Trigonal BaPtTeS6 from first principles

This crystal was modelled from BaPtTeO6 (P312; itself a constructed crystal) by replacing O by S.

How was it computed?
VASP relaxed the cell in r2SCAN, with PBE PAW potentials (S, Te, Ba_sv_GW, Pt), a 520 eV cutoff, Gaussian smearing of 0.1 eV. That geometry also served for the hybrid HSE06 (VASP). A copy was also relaxed with PBEsol (VASP).

Computing times, on virtual CPUs of a shared AMD EPYC server
Method | k-points | One run
r2SCAN (VASP) | 6×6×5 | not given
r2SCAN (GPAW) | 6×6×5 | 15 min on 8 CPUs
PBEsol (VASP) | 6×6×5 | not given
rMGGAC (VASP) | 6×6×5 | not given
MS2 (GPAW) | 6×6×5 | 11 min on 2 CPUs
HSE06 (VASP) | 3×3×3 | not given
DD-RSH-CAM (VASP) | 3×3×3 | not given
One run is the wall time to compute the 9-atom cell from scratch, at fixed geometry with those k-points, plus any analysis of its bands, orbitals and charges, which differs between methods. One run of DD-RSH-CAM (VASP) leaves out the run for its permittivity.

Spin-orbit coupling is left out of the properties listed below, though the crystal holds Pt and Te. The formation energy's elemental references include the S8 molecule.

Where are the atoms?
The crystal is trigonal (P312). Its primitive cell in POSCAR format:
BaPtTeS6
1.0
6.2918 0 0
-3.1459 5.4489 0
0 0 6.966
S Te Ba Pt
6 1 1 1
Direct
0.3714 0.9879 0.7018
0.0121 0.3836 0.7018
0.6164 0.6286 0.7018
0.0121 0.6286 0.2982
0.6164 0.9879 0.2982
0.3714 0.3836 0.2982
0.6667 0.3333 0.5
0 0 0
0.3333 0.6667 0.5

What is known of its stability?
At 0 K, PBEsol finds no imaginary vibration at the zone centre, though the machine-learned potential MACE-MPA-0 finds a vibration that is very soft or unstable.

What does the calculation predict?
Property | Method and value
Band gap (eV) | r2SCAN gives 0.76, HSE06 gives 1.41, PBEsol gives 0.45
Formation energy (eV/atom) | r2SCAN gives −0.550, PBEsol gives −0.466
Volume per atom (Å³) | r2SCAN gives 26.54, PBEsol gives 25.85
Bulk modulus (GPa) | r2SCAN gives 49, PBEsol gives 49

In r2SCAN the gap is indirect; the valence edge is mainly S p and Pt d; the conduction edge is mainly S p and Te s.